Relaxed point defects in Sr6ScAlB6O18 (R-3)

Each is one defect in a periodic cell, named by the atoms that it adds and removes. Nearby atoms may have rearranged, and its site needn't be the most stable one. Unless it was free, the lattice is the bulk crystal's, which may come from another functional.

One B vacancy (Al4B23O72Sc4Sr24, charge -3), relaxed in r2SCAN:
127
Lattice="-6.0199 -10.4267 0 6.0199 -10.4267 0 0 -6.9512 12.0021" pbc="T T T"
Sc 0.09 -20.74 0.096
Sr -2.918 -12.872 0.273
Sr 2.378 -11.863 0.279
Sr 0.32 -17.215 0.443
O -1.146 -14.977 0.451
O 1.545 -14.312 0.514
O -0.373 -12.329 0.502
B 0.415 -8.897 0.803
B -1.945 -6.315 0.84
B 1.398 -5.579 0.845
O 1.135 -19.427 0.989
O 1.42 -9.724 1.215
O -4.923 -11.798 1.315
O 4.375 -10.745 1.274
O -3.165 -6.718 1.287
O 1.642 -4.297 1.26
O -1.741 -17.851 1.484
Al 0.002 -13.909 1.508
O -0.622 -8.552 1.673
O 1.536 -6.641 1.709
O -1.094 -5.613 1.694
O 4.349 -13.081 1.755
O -2.814 -10.742 1.769
B 4.568 -11.786 2.165
B -4.081 -11.07 2.168
O 0.367 -15.461 2.548
O -1.539 -13.486 2.529
O 1.162 -12.799 2.55
Sr -2.377 -15.965 2.67
Sr 2.909 -14.947 2.741
Sr -0.51 -10.82 2.751
Sr 3.494 -9.097 3.017
Sc -0.049 -6.985 2.978
Sr 2.069 -18.798 3.2
Sr 0.569 -3.04 3.26
O 4.876 -11.533 3.487
O -4.458 -10.911 3.493
O -0.259 -19.232 3.74
B -1.91 -13.329 3.844
B 0.428 -15.826 3.878
B 1.461 -12.545 3.875
O 1.124 -8.254 4.205
O 1.467 -16.592 4.332
O -3.134 -13.755 4.284
O 1.669 -11.279 4.317
O -1.734 -7.291 4.265
O 0.559 -5.367 4.27
Al 0.017 -20.805 4.52
O -2.89 -17.46 4.723
O -0.613 -15.49 4.736
O 4.54 -14.617 4.72
O 1.667 -13.633 4.731
O -1.076 -12.619 4.709
O -1.574 -9.646 4.733
B -1.488 -8.347 5.132
B 1.921 -7.556 5.093
B -0.467 -5.013 5.132
O 0.387 -22.431 5.536
O -1.511 -20.484 5.627
O 1.335 -19.828 5.634
Sr -0.52 -17.866 5.715
Sr 3.662 -12.42 5.719
Sr -3.077 -11.45 5.726
Sc -0.008 -13.908 5.998
Sr -3.643 -15.387 6.216
Sr 0.611 -9.998 6.215
Sr 3.082 -16.377 6.259
O 1.523 -7.455 6.423
O -1.197 -8.062 6.465
O -0.403 -5.409 6.453
B 0.453 -22.805 6.86
B -1.887 -20.301 6.923
B 1.531 -19.524 6.949
O 1.082 -15.214 7.285
O -1.69 -14.184 7.275
O -4.564 -13.207 7.29
O 0.576 -12.308 7.293
O 1.683 -18.226 7.367
O 2.904 -10.31 7.356
Al -0.002 -6.97 7.469
O -0.567 -22.438 7.735
O -1.683 -16.538 7.727
O 3.115 -14.02 7.72
O -1.465 -11.128 7.709
O 1.712 -20.579 7.846
O -1.065 -19.554 7.771
B -1.486 -15.252 8.148
B 1.895 -14.476 8.142
B -0.463 -11.945 8.147
O -4.849 -16.272 8.425
O 4.499 -16.928 8.525
O 0.387 -8.521 8.5
Sr -3.075 -18.425 8.746
Sr -0.552 -24.753 8.758
Sr 3.699 -19.398 8.797
Sc 0.02 -20.85 9.052
Sr 0.546 -16.936 9.292
Sr -2.969 -12.87 9.292
Sr 2.353 -11.873 9.278
O -1.19 -14.985 9.465
O 1.505 -14.317 9.454
O -0.408 -12.322 9.475
B -4.543 -16.06 9.761
B 0.451 -8.879 9.845
B 4.141 -16.786 9.86
O -4.367 -14.779 10.206
O 1.057 -22.163 10.345
O -1.675 -21.096 10.287
O 0.591 -19.234 10.321
O 2.923 -17.262 10.276
O 1.466 -9.702 10.273
Al -0.047 -13.891 10.504
O -4.327 -17.172 10.555
O -1.67 -23.445 10.655
O 4.955 -16.042 10.698
O -0.591 -8.547 10.685
O 3.116 -21.011 10.753
O -1.457 -18.071 10.753
B -1.439 -22.186 11.134
B 1.896 -21.461 11.204
B -0.447 -18.884 11.186
O 0.354 -15.435 11.491
O -1.582 -13.44 11.519
O 1.121 -12.764 11.509
Sr 2.907 -14.891 11.706
Sr -0.568 -10.789 11.763
Sr -2.594 -15.925 11.881

One B vacancy (Al4B23O72Sc4Sr24, charge -2, atomic moments summing to 0.8 μB), relaxed in r2SCAN:
127
Lattice="-6.0199 -10.4267 0 6.0199 -10.4267 0 0 -6.9512 12.0021" pbc="T T T"
Sc 0.09 -20.735 0.093
Sr -2.92 -12.879 0.274
Sr 2.381 -11.882 0.267
Sr 0.453 -17.164 0.38
O -1.157 -15.022 0.489
O 1.543 -14.341 0.502
O -0.371 -12.354 0.493
B 0.428 -8.903 0.818
B -1.913 -6.322 0.843
B 1.445 -5.592 0.848
O 1.129 -19.405 0.99
O 1.438 -9.725 1.24
O -4.931 -11.79 1.309
O 4.353 -10.723 1.268
O -3.138 -6.712 1.291
O 1.664 -4.312 1.28
Al 0.007 -13.919 1.509
O -1.608 -17.99 1.653
O 4.359 -13.07 1.741
O -0.606 -8.547 1.681
O 1.643 -6.667 1.703
O -1.056 -5.625 1.695
O -2.822 -10.736 1.767
B 4.563 -11.771 2.144
B -4.097 -11.049 2.155
O 0.381 -15.467 2.546
O -1.524 -13.48 2.541
O 1.173 -12.799 2.535
Sr 2.929 -14.938 2.741
Sr -0.531 -10.829 2.747
Sr -2.371 -15.922 2.751
Sc -0.022 -6.98 2.98
Sr 2.093 -18.78 3.192
Sr 3.301 -9.268 3.155
Sr 0.56 -3.031 3.257
O 4.854 -11.51 3.473
O -4.489 -10.862 3.474
O -0.35 -19.167 3.66
B 0.444 -15.82 3.878
B -1.903 -13.313 3.854
B 1.474 -12.532 3.858
O 1.116 -8.257 4.232
O -1.711 -7.274 4.249
O 1.477 -16.589 4.335
O -3.128 -13.756 4.281
O 1.692 -11.256 4.284
O 0.571 -5.364 4.269
Al -0.013 -20.789 4.48
O -2.907 -17.451 4.732
O -0.604 -15.475 4.729
O 4.553 -14.609 4.708
O 1.668 -13.608 4.728
O -1.08 -12.595 4.719
O -1.61 -9.629 4.723
B -1.488 -8.332 5.123
B 1.907 -7.541 5.117
B -0.462 -5.009 5.129
O 0.367 -22.407 5.52
O -1.546 -20.436 5.576
O 1.226 -19.778 5.582
Sr -0.557 -17.817 5.723
Sr 3.666 -12.431 5.732
Sr -3.098 -11.432 5.719
Sc -0.003 -13.892 6.005
Sr -3.662 -15.368 6.248
Sr 0.586 -9.997 6.224
Sr 3.087 -16.363 6.261
O 1.517 -7.442 6.442
O -1.202 -8.053 6.457
O -0.403 -5.402 6.45
B 0.444 -22.791 6.843
B -1.901 -20.287 6.892
B 1.479 -19.503 6.905
O 1.658 -18.214 7.332
O 1.081 -15.203 7.292
O -1.682 -14.185 7.281
O -4.565 -13.184 7.27
O 0.581 -12.299 7.295
O 2.901 -10.315 7.328
Al -0.01 -6.963 7.476
O -0.583 -22.439 7.72
O -1.073 -19.561 7.747
O -1.681 -16.54 7.726
O 3.119 -14.017 7.726
O -1.469 -11.136 7.719
O 1.686 -20.571 7.778
B -1.475 -15.256 8.151
B 1.903 -14.481 8.153
B -0.459 -11.945 8.154
O -4.863 -16.257 8.439
O 4.489 -16.93 8.527
O 0.377 -8.519 8.499
Sr -3.086 -18.423 8.745
Sr -0.556 -24.747 8.761
Sr 3.681 -19.401 8.775
Sc 0.01 -20.862 9.037
Sr 0.542 -16.952 9.281
Sr -2.951 -12.875 9.275
Sr 2.356 -11.875 9.279
O -1.173 -14.997 9.469
O 1.529 -14.34 9.474
O -0.39 -12.328 9.481
B -4.545 -16.052 9.773
B 0.44 -8.878 9.844
B 4.137 -16.789 9.862
O -4.361 -14.77 10.22
O 1.064 -22.178 10.326
O -1.664 -21.154 10.305
O 0.59 -19.255 10.307
O 2.913 -17.25 10.283
O 1.459 -9.701 10.272
Al -0.029 -13.901 10.508
O -4.326 -17.166 10.563
O -1.675 -23.506 10.73
O 3.114 -21.01 10.743
O -1.459 -18.094 10.75
O 4.948 -16.044 10.705
O -0.599 -8.544 10.686
B -1.446 -22.231 11.169
B 1.897 -21.47 11.188
B -0.447 -18.907 11.176
O 0.378 -15.452 11.503
O -1.56 -13.454 11.523
O 1.144 -12.781 11.52
Sr 2.914 -14.964 11.732
Sr -0.551 -10.796 11.757
Sr -2.573 -15.941 11.871

One interstitial O atom (Al4B24O73Sc4Sr24, charge -2), loosely relaxed in r2SCAN:
129
Lattice="-6.0199 -10.4267 0 6.0199 -10.4267 0 0 -6.9512 12.0021" pbc="T T T"
Sc 0.002 -0.007 0.003
Sr 2.37 -11.903 0.201
Sr 0.579 -16.951 0.257
Sr -2.922 -12.896 0.287
O -1.153 -15.007 0.453
O 1.548 -14.392 0.451
O -0.365 -12.366 0.472
B 0.454 -8.9 0.859
B -1.901 -6.375 0.898
B 1.435 -5.635 0.902
O 1.472 -9.73 1.247
O 0.588 -19.269 1.275
O -4.947 -11.743 1.295
O 4.341 -10.744 1.27
O -3.115 -6.857 1.315
O 1.648 -4.342 1.321
Al 0.009 -13.924 1.486
O -1.458 -18.081 1.64
O 4.346 -13.101 1.709
O -2.909 -10.568 1.742
O -0.577 -8.578 1.732
O 1.652 -6.711 1.741
O -1.078 -5.677 1.769
B -0.477 -18.919 2.104
B 4.542 -11.816 2.139
B -4.131 -11.016 2.165
O 0.357 -15.483 2.518
O -1.532 -13.457 2.52
O 1.187 -12.841 2.497
Sr -2.371 -15.935 2.722
Sr -0.566 -10.879 2.748
Sr 2.928 -14.988 2.78
Sc -0.081 -7.05 3.145
Sr 3.062 -9.397 3.212
Sr 0.555 -3.082 3.28
O -0.487 -19.335 3.409
Sr -3.695 -8.416 3.406
O 4.825 -11.572 3.465
O -4.515 -10.872 3.481
B -1.917 -13.339 3.849
B 1.476 -12.572 3.82
B 0.428 -15.852 3.854
O -3.138 -13.81 4.242
O 1.685 -11.289 4.227
O 1.445 -16.655 4.276
O 1.19 -8.242 4.333
O 0.569 -5.386 4.314
O -1.697 -7.334 4.375
Al -0.089 -20.847 4.508
O -2.851 -17.401 4.682
O -0.597 -15.483 4.714
O 1.665 -13.632 4.7
O -1.102 -12.642 4.727
O -1.366 -9.727 4.691
O 4.541 -14.656 4.753
B 2.007 -7.498 5.17
B -0.456 -5.032 5.187
B -1.644 -8.486 5.373
O 0.346 -22.435 5.499
O -1.7 -20.452 5.495
O 0.869 -19.702 5.497
Sr -3.06 -11.302 5.738
Sr -0.631 -17.812 5.806
Sr 3.643 -12.498 5.768
O 3.023 -19.097 6.046
Sc 0 -13.909 6.008
Sr -3.637 -15.318 6.246
Sr 0.632 -10.024 6.196
Sr 3.049 -16.505 6.286
O -0.821 -8.124 6.497
O 1.721 -7.359 6.518
O -0.341 -5.381 6.516
B 1.65 -19.314 6.649
B 0.458 -22.786 6.828
B -2.002 -20.323 6.842
O 1.325 -18.08 7.317
O 1.102 -15.168 7.291
O -1.662 -14.183 7.316
O -4.539 -13.16 7.263
O 0.602 -12.337 7.302
O 2.853 -10.425 7.316
Al 0.102 -6.972 7.501
O 1.695 -20.47 7.649
O -0.568 -22.431 7.7
O -1.191 -19.581 7.684
O -1.44 -11.165 7.734
O -1.68 -16.528 7.782
O 3.141 -14.008 7.773
B -1.472 -15.246 8.192
B 1.919 -14.474 8.167
B -0.424 -11.967 8.161
O 4.521 -16.955 8.524
O -4.819 -16.244 8.547
Sr -2.307 -8.98 8.608
O 0.497 -8.482 8.604
Sr -0.552 -24.734 8.733
Sr -3.053 -18.417 8.797
Sc 0.084 -20.764 8.872
Sr -2.926 -12.83 9.235
Sr 0.564 -16.939 9.264
Sr 2.377 -11.879 9.286
O -1.185 -14.977 9.517
O 1.536 -14.356 9.497
O -0.354 -12.332 9.498
B 4.135 -16.805 9.839
B -4.538 -16 9.874
B 0.487 -8.9 9.908
O 1.082 -22.141 10.246
O -1.65 -21.108 10.272
O 0.579 -19.238 10.284
O 2.913 -17.251 10.263
O -4.344 -14.716 10.305
O 1.466 -9.74 10.372
Al -0.006 -13.892 10.527
O -1.644 -23.476 10.693
O 3.121 -20.962 10.7
O -4.337 -17.073 10.741
O 4.95 -16.077 10.71
O -0.58 -8.552 10.736
O -1.47 -18.086 10.765
B -1.433 -22.183 11.112
B 1.906 -21.443 11.116
B -0.452 -18.916 11.155
O 0.365 -15.45 11.542
O -1.545 -13.425 11.563
O 1.155 -12.81 11.561
Sr 2.928 -14.923 11.719
Sr -2.369 -15.915 11.808
Sr -0.575 -10.865 11.757

One interstitial O atom (Al4B24O73Sc4Sr24, charge -1, atomic moments summing to 0.9 μB), relaxed in r2SCAN:
129
Lattice="-6.0199 -10.4267 0 6.0199 -10.4267 0 0 -6.9512 12.0021" pbc="T T T"
Sc 0.001 -0.007 0.006
Sr 0.568 -16.957 0.246
Sr 2.367 -11.896 0.24
Sr -2.928 -12.888 0.287
O -1.161 -15.017 0.463
O 1.542 -14.39 0.467
O -0.373 -12.369 0.479
B 0.454 -8.895 0.852
B -1.901 -6.369 0.876
B 1.447 -5.621 0.886
O 0.584 -19.26 1.278
O -4.945 -11.736 1.315
O 4.349 -10.735 1.283
O 1.468 -9.722 1.258
O -3.118 -6.845 1.292
O 1.651 -4.333 1.316
Al 0.001 -13.927 1.495
O -1.468 -18.094 1.678
O 4.352 -13.091 1.721
O -2.906 -10.553 1.73
O -0.582 -8.565 1.714
O 1.657 -6.697 1.734
O -1.082 -5.668 1.752
B -0.469 -18.916 2.125
B 4.558 -11.808 2.148
B -4.119 -11.004 2.169
O 0.36 -15.489 2.52
O -1.537 -13.466 2.525
O 1.184 -12.84 2.508
Sr -2.372 -15.938 2.745
Sr -0.55 -10.886 2.717
Sr 2.929 -14.97 2.773
Sc -0.047 -7.025 3.083
Sr 3.078 -9.396 3.229
Sr -3.689 -8.383 3.286
Sr 0.564 -3.082 3.283
O -0.438 -19.314 3.44
O 4.853 -11.561 3.473
O -4.486 -10.839 3.491
B 1.481 -12.573 3.831
B 0.43 -15.855 3.854
B -1.91 -13.337 3.854
O 1.706 -11.291 4.239
O 1.445 -16.663 4.28
O -3.13 -13.799 4.264
O 1.167 -8.244 4.305
O -1.692 -7.344 4.314
O 0.57 -5.39 4.315
Al -0.045 -20.853 4.494
O -1.349 -9.726 4.646
O -2.87 -17.422 4.733
O -0.595 -15.488 4.716
O 4.542 -14.653 4.742
O 1.672 -13.635 4.708
O -1.086 -12.636 4.722
B -1.597 -8.475 5.231
B 1.961 -7.508 5.167
B -0.464 -5.038 5.177
O 0.384 -22.411 5.507
O -1.608 -20.428 5.51
O 0.962 -19.684 5.533
Sr -3.037 -11.342 5.739
Sr -0.62 -17.777 5.814
Sr 3.655 -12.485 5.756
Sc 0.003 -13.909 6.006
O -3.008 -8.695 6.007
Sr 0.623 -10.04 6.197
Sr 3.043 -16.474 6.272
Sr -3.651 -15.333 6.258
O -0.959 -8.132 6.48
O 1.612 -7.39 6.503
O -0.382 -5.405 6.505
B 0.467 -22.779 6.835
B -1.958 -20.31 6.846
B 1.602 -19.341 6.782
O 1.091 -15.182 7.291
O -1.666 -14.182 7.305
O -4.539 -13.163 7.27
O 0.599 -12.329 7.298
O 2.874 -10.396 7.28
O 1.354 -18.09 7.368
Al 0.049 -6.963 7.518
O -0.566 -22.426 7.698
O 1.696 -20.473 7.699
O -1.163 -19.574 7.708
O 3.134 -14.018 7.748
O -1.441 -11.153 7.733
O -1.7 -16.527 7.774
B -1.475 -15.245 8.182
B 1.914 -14.48 8.159
B -0.426 -11.96 8.16
O 4.49 -16.978 8.522
O -4.85 -16.255 8.541
O 0.441 -8.502 8.573
Sr -0.561 -24.736 8.728
Sr 3.694 -19.433 8.726
Sr -3.072 -18.421 8.783
Sc 0.05 -20.792 8.929
Sr -2.926 -12.847 9.242
Sr 0.556 -16.931 9.299
Sr 2.376 -11.878 9.268
O -1.178 -14.977 9.505
O 1.541 -14.35 9.488
O -0.355 -12.327 9.494
B 4.123 -16.813 9.845
B -4.554 -16.008 9.866
B 0.474 -8.901 9.888
O 1.086 -22.148 10.262
O -1.653 -21.12 10.278
O 0.587 -19.252 10.298
O 2.91 -17.265 10.283
O -4.349 -14.725 10.293
O 1.473 -9.723 10.335
Al 0.002 -13.889 10.519
O -1.647 -23.484 10.697
O 3.122 -20.971 10.722
O -4.346 -17.082 10.731
O 4.949 -16.081 10.699
O -0.58 -8.557 10.735
O -1.464 -18.095 10.755
B -1.443 -22.196 11.126
B 1.905 -21.447 11.137
B -0.45 -18.922 11.16
O 0.378 -15.449 11.533
O -1.539 -13.426 11.547
O 1.166 -12.799 11.549
Sr 2.931 -14.929 11.727
Sr -2.362 -15.919 11.775
Sr -0.564 -10.859 11.768

One interstitial Sr atom (Al4B24O72Sc4Sr25, charge +2), loosely relaxed in r2SCAN:
129
Lattice="-6.0199 -10.4267 0 6.0199 -10.4267 0 0 -6.9512 12.0021" pbc="T T T"
Sr 0.558 -16.977 0.277
Sr -2.929 -12.884 0.295
Sr 2.41 -11.899 0.269
O -1.144 -14.998 0.524
O -0.395 -12.348 0.538
O 1.574 -14.331 0.556
B 0.39 -8.921 0.737
B -1.949 -6.334 0.808
B 1.469 -5.653 0.866
O 1.348 -9.797 1.155
O 0.593 -19.298 1.332
O -4.968 -11.765 1.279
O 4.345 -10.68 1.314
O -3.142 -6.801 1.28
O 1.689 -4.386 1.343
Al 0.023 -13.88 1.555
O -0.649 -8.567 1.603
O -1.421 -18.067 1.666
O 4.352 -13.041 1.725
O -2.94 -10.559 1.692
O 1.674 -6.766 1.693
O -1.102 -5.605 1.652
B -4.148 -11.02 2.128
B -0.455 -18.92 2.16
B 4.549 -11.764 2.18
O 0.391 -15.429 2.564
O -1.52 -13.416 2.598
O 1.173 -12.706 2.578
Sr -2.336 -15.873 2.747
Sr 2.937 -14.925 2.746
Sr -0.636 -10.855 2.651
Sr 2.916 -9.051 2.757
Sc -0.153 -7.015 2.856
Sr -3.713 -8.397 3.242
Sr 0.597 -3.061 3.237
O -0.481 -19.292 3.498
O 4.851 -11.548 3.506
O -4.506 -10.882 3.457
B 0.443 -15.823 3.881
B -1.889 -13.268 3.92
B 1.481 -12.456 3.891
O 0.929 -8.182 4.156
O 1.436 -16.655 4.318
O 1.688 -11.157 4.348
O -1.741 -7.184 4.254
O -3.1 -13.739 4.356
O 0.733 -5.714 4.431
Al 0.004 -20.868 4.479
O -3.064 -17.387 4.597
O 4.803 -14.707 4.562
O -1.796 -9.544 4.635
O -0.594 -15.463 4.742
O 1.689 -13.537 4.748
O -1.074 -12.502 4.778
B 1.548 -7.072 4.906
B -1.545 -8.266 5.098
B -0.368 -5.147 5.171
O 0.421 -22.48 5.504
O 1.215 -19.752 5.523
O -1.3 -20.544 5.718
Sr 3.757 -12.602 5.695
Sr -3.197 -11.458 5.73
Sr 2.608 -9.262 5.658
Sr -0.485 -17.758 5.789
Sc 0.009 -13.921 6.03
Sr -0.063 -10.305 6.127
Sr 3.076 -16.391 6.29
O 1.404 -7.265 6.34
Sr -3.627 -15.317 6.368
O -1.233 -8.08 6.432
O -0.434 -5.382 6.508
B 0.418 -22.687 6.858
B 1.49 -19.499 6.859
B -1.472 -20.709 7.153
O 1.65 -18.207 7.292
O 1.096 -15.203 7.281
O -1.664 -14.187 7.31
O 0.543 -12.325 7.336
O -4.726 -13.124 7.43
O 3.178 -10.567 7.468
Al 0.001 -6.972 7.498
O -0.627 -22.099 7.622
O 1.728 -20.564 7.728
O -1.665 -16.557 7.727
O 3.156 -14.051 7.708
O -1.549 -11.229 7.769
O -0.931 -19.593 7.877
B 1.927 -14.478 8.137
B -1.457 -15.271 8.165
B -0.488 -12.001 8.208
O 0.432 -8.575 8.445
O 4.503 -16.975 8.526
O -4.857 -16.286 8.521
Sr -0.559 -24.742 8.771
Sr 3.648 -19.399 8.794
Sr -2.964 -18.471 8.896
Sc 0.156 -20.758 9.178
Sr 0.59 -16.95 9.281
Sr -2.951 -12.872 9.31
Sr 2.358 -11.874 9.317
O -1.167 -15.017 9.481
O 1.547 -14.32 9.453
O -0.393 -12.327 9.53
B 4.143 -16.803 9.847
B -4.572 -16.039 9.846
B 0.478 -8.903 9.8
O -1.607 -21.076 10.346
O 2.923 -17.238 10.283
O -4.378 -14.756 10.287
O 1.49 -9.689 10.284
O 1.116 -22.177 10.396
O 0.657 -19.192 10.406
Al -0.022 -13.887 10.493
O -0.568 -8.528 10.644
O -1.634 -23.438 10.718
O -4.353 -17.116 10.706
O 4.964 -16.062 10.697
O 3.142 -20.969 10.778
O -1.416 -18.051 10.789
B -1.421 -22.164 11.187
B 1.952 -21.45 11.245
B -0.42 -18.867 11.239
O 0.383 -15.433 11.453
O -1.579 -13.454 11.5
O 1.159 -12.802 11.54
Sr 2.927 -14.87 11.572
Sr -2.429 -15.901 11.738
Sr -0.537 -10.807 11.764
Sc -0.001 -6.965 11.991

One interstitial Sc atom (Al4B24O72Sc5Sr24, charge +3), loosely relaxed in r2SCAN:
129
Lattice="-6.0199 -10.4267 0 6.0199 -10.4267 0 0 -6.9512 12.0021" pbc="T T T"
Sr -3.092 -12.953 0.125
Sr 0.56 -16.987 0.214
Sr 2.354 -11.898 0.279
O -1.216 -15.112 0.478
O 1.503 -14.366 0.501
O -0.536 -12.488 0.458
B -1.976 -6.326 0.825
B 1.442 -5.587 0.833
B 0.399 -8.855 0.926
O 0.631 -19.267 1.252
O -5.05 -11.756 1.293
O 4.322 -10.661 1.311
O -3.156 -6.817 1.27
O 1.581 -4.315 1.302
Al -0.061 -14.032 1.466
O -3.054 -10.492 1.544
O 1.351 -9.708 1.49
O 1.608 -6.666 1.716
O -1.186 -5.531 1.683
O -1.428 -18.138 1.759
O 4.299 -13.015 1.755
O -0.608 -8.5 1.857
B -0.356 -18.901 2.141
B -4.209 -10.996 2.082
B 4.56 -11.741 2.163
O 0.363 -15.52 2.522
O 1.011 -12.783 2.51
Sr -1.146 -11.372 2.468
O -1.649 -13.637 2.563
Sr -2.365 -16.01 2.766
Sr 2.866 -14.839 2.766
Sc -0.059 -6.554 2.964
Sr -3.659 -8.327 3.21
Sr 0.594 -2.988 3.288
Sc 0.432 -9.467 3.38
Sr 3.446 -9.33 3.353
O -0.209 -19.252 3.482
O 4.898 -11.472 3.488
O -4.4 -10.902 3.453
B 1.313 -12.442 3.803
B 0.458 -15.847 3.86
B -1.955 -13.478 3.929
O 1.389 -11.065 4.125
O 1.244 -8.028 4.244
O 1.505 -16.606 4.309
O -1.593 -7.231 4.261
O -3.156 -13.892 4.383
O 0.615 -5.267 4.355
Al 0.119 -20.84 4.535
O -1.245 -9.576 4.59
O -0.556 -15.457 4.724
O 4.543 -14.613 4.733
O 1.664 -13.384 4.732
O -1.126 -12.654 4.683
O -2.745 -17.474 4.854
B -1.33 -8.266 5.127
B 2.054 -7.439 5.248
B -0.456 -4.953 5.207
O 0.43 -22.405 5.538
O -1.432 -20.36 5.531
O 1.323 -19.765 5.526
Sr -0.44 -17.724 5.849
Sr 3.73 -12.461 5.79
Sr -3.05 -11.528 5.844
Sc 0.02 -13.899 6.04
Sr 3.089 -16.358 6.297
Sr -3.645 -15.313 6.371
O -1.161 -8.077 6.46
O 1.549 -7.393 6.503
O -0.402 -5.383 6.507
Sr 0.593 -9.999 6.556
B 0.476 -22.78 6.875
B -1.844 -20.245 6.85
B 1.521 -19.523 6.878
O 2.949 -10.305 7.225
O 1.688 -18.241 7.326
O 1.071 -15.232 7.294
O -1.634 -14.155 7.343
O -4.532 -13.156 7.318
O 0.591 -12.326 7.335
Al -0.026 -6.921 7.543
O -0.585 -22.443 7.708
O 1.68 -20.602 7.739
O -1.054 -19.534 7.741
O 3.098 -14.037 7.728
O -1.66 -16.519 7.753
O -1.433 -11.126 7.759
B -1.432 -15.246 8.194
B 1.896 -14.521 8.17
B -0.455 -11.985 8.196
O 4.437 -16.943 8.534
O -4.887 -16.254 8.521
O 0.361 -8.473 8.526
Sr -3.065 -18.394 8.75
Sr -0.587 -24.739 8.755
Sr 3.612 -19.403 8.818
Sc -0.001 -20.869 9.022
Sr 2.382 -11.934 9.243
Sr 0.568 -16.994 9.302
Sr -2.94 -12.854 9.304
O -1.139 -15.024 9.526
O 1.535 -14.409 9.502
O -0.394 -12.361 9.512
B -4.583 -16.035 9.847
B 0.418 -8.887 9.841
B 4.089 -16.791 9.863
O 1.401 -9.756 10.225
O 1.063 -22.172 10.315
O -1.691 -21.165 10.301
O 0.569 -19.293 10.343
O 2.888 -17.256 10.333
O -4.343 -14.762 10.286
Al 0.004 -13.902 10.51
O -1.689 -23.531 10.681
O -1.482 -18.105 10.736
O -4.384 -17.127 10.688
O 4.928 -16.058 10.701
O -0.609 -8.535 10.71
O 3.089 -20.964 10.765
B -1.49 -22.26 11.14
B 1.876 -21.442 11.177
B -0.513 -18.972 11.151
O -1.536 -13.457 11.545
O 1.187 -12.803 11.514
O 0.37 -15.469 11.628
Sr -2.427 -15.898 11.678
Sr 2.957 -14.926 11.745
Sr -0.605 -10.822 11.741
Sc 5.981 -17.364 11.97

One interstitial Sc atom (Al4B24O72Sc5Sr24, charge +2, atomic moments summing to 0.9 μB), loosely relaxed in r2SCAN:
129
Lattice="-6.0199 -10.4267 0 6.0199 -10.4267 0 0 -6.9512 12.0021" pbc="T T T"
Sr -3.082 -12.954 0.149
Sr 0.565 -16.979 0.232
Sr 2.334 -11.89 0.294
O -1.199 -15.111 0.479
O 1.513 -14.358 0.498
O -0.532 -12.491 0.453
B 0.337 -8.884 0.825
B -1.952 -6.33 0.835
B 1.453 -5.6 0.837
O 0.612 -19.272 1.262
O -5.067 -11.773 1.299
O 4.31 -10.666 1.319
O -3.153 -6.808 1.263
O 1.606 -4.328 1.303
O 1.301 -9.697 1.421
Al -0.045 -14.026 1.476
O -3.063 -10.523 1.543
O -0.744 -8.551 1.657
O 1.651 -6.688 1.7
O -1.159 -5.552 1.685
O -1.441 -18.137 1.767
O 4.299 -13.021 1.758
B -4.218 -11.017 2.086
B -0.379 -18.908 2.154
B 4.553 -11.746 2.17
O 0.387 -15.516 2.522
O 1.022 -12.759 2.504
Sr -1.115 -11.365 2.479
O -1.638 -13.641 2.562
Sr -2.372 -16.01 2.788
Sr 2.898 -14.856 2.766
Sc -0.006 -6.65 2.989
Sr -3.653 -8.345 3.199
Sc 0.305 -9.37 3.283
Sr 0.571 -3.037 3.288
Sr 3.381 -9.356 3.387
O -0.232 -19.261 3.492
O 4.894 -11.482 3.494
O -4.416 -10.908 3.453
B 1.348 -12.396 3.795
B 0.474 -15.845 3.859
B -1.958 -13.474 3.924
O 1.463 -11.042 4.127
O 1.514 -16.616 4.307
O -1.62 -7.245 4.28
O -3.162 -13.888 4.368
O 1.325 -8.177 4.415
O 0.635 -5.284 4.394
Al 0.108 -20.843 4.536
O -1.337 -9.59 4.601
O -0.542 -15.453 4.718
O 4.556 -14.613 4.745
O 1.665 -13.38 4.712
O -1.135 -12.649 4.683
O -2.732 -17.429 4.895
B -1.365 -8.284 5.141
B -0.442 -4.964 5.216
B 2.092 -7.47 5.319
O 0.427 -22.406 5.544
O 1.314 -19.766 5.531
O -1.431 -20.366 5.551
Sr -0.441 -17.725 5.843
Sr 3.716 -12.448 5.774
Sr -3.05 -11.513 5.828
Sc 0.032 -13.879 6.015
Sr 3.1 -16.358 6.29
Sr -3.653 -15.31 6.359
Sr 0.634 -9.98 6.469
O -1.147 -8.086 6.471
O -0.412 -5.388 6.525
O 1.597 -7.349 6.584
B 0.472 -22.778 6.879
B -1.838 -20.243 6.87
B 1.521 -19.517 6.879
O 1.697 -18.235 7.325
O 1.082 -15.221 7.274
O -1.631 -14.149 7.312
O -4.537 -13.154 7.327
O 0.599 -12.302 7.317
O 2.959 -10.297 7.258
Al -0.014 -6.925 7.551
O -0.584 -22.435 7.716
O 1.682 -20.594 7.744
O -1.646 -16.514 7.748
O 3.109 -14.024 7.714
O -1.437 -11.117 7.74
O -1.044 -19.525 7.753
B 1.902 -14.503 8.148
B -1.432 -15.232 8.171
B -0.446 -11.958 8.176
O 4.439 -16.948 8.545
O 0.362 -8.485 8.538
O -4.907 -16.239 8.552
Sr -0.595 -24.732 8.757
Sr 3.631 -19.41 8.807
Sr -3.064 -18.38 8.759
Sc 0.005 -20.867 9.028
Sr 2.377 -11.918 9.24
Sr 0.566 -16.977 9.288
Sr -2.933 -12.858 9.297
O -1.156 -14.994 9.501
O 1.536 -14.377 9.474
O -0.383 -12.336 9.496
B 4.085 -16.792 9.871
B -4.599 -16.023 9.872
B 0.421 -8.895 9.853
O 1.413 -9.749 10.248
O 1.071 -22.17 10.316
O -1.688 -21.166 10.307
O 0.569 -19.284 10.341
O 2.883 -17.259 10.333
O -4.358 -14.748 10.309
Al 0 -13.89 10.492
O -1.691 -23.532 10.688
O -1.482 -18.098 10.74
O -4.397 -17.117 10.709
O 4.921 -16.059 10.713
O -0.61 -8.543 10.718
O 3.097 -20.963 10.758
B -1.485 -22.262 11.146
B 1.886 -21.44 11.176
B -0.513 -18.966 11.152
O 0.387 -15.472 11.53
O -1.537 -13.448 11.534
O 1.181 -12.803 11.515
Sr -2.432 -15.89 11.676
Sr 2.939 -14.934 11.759
Sr -0.605 -10.838 11.764
Sc 5.97 -17.371 11.985
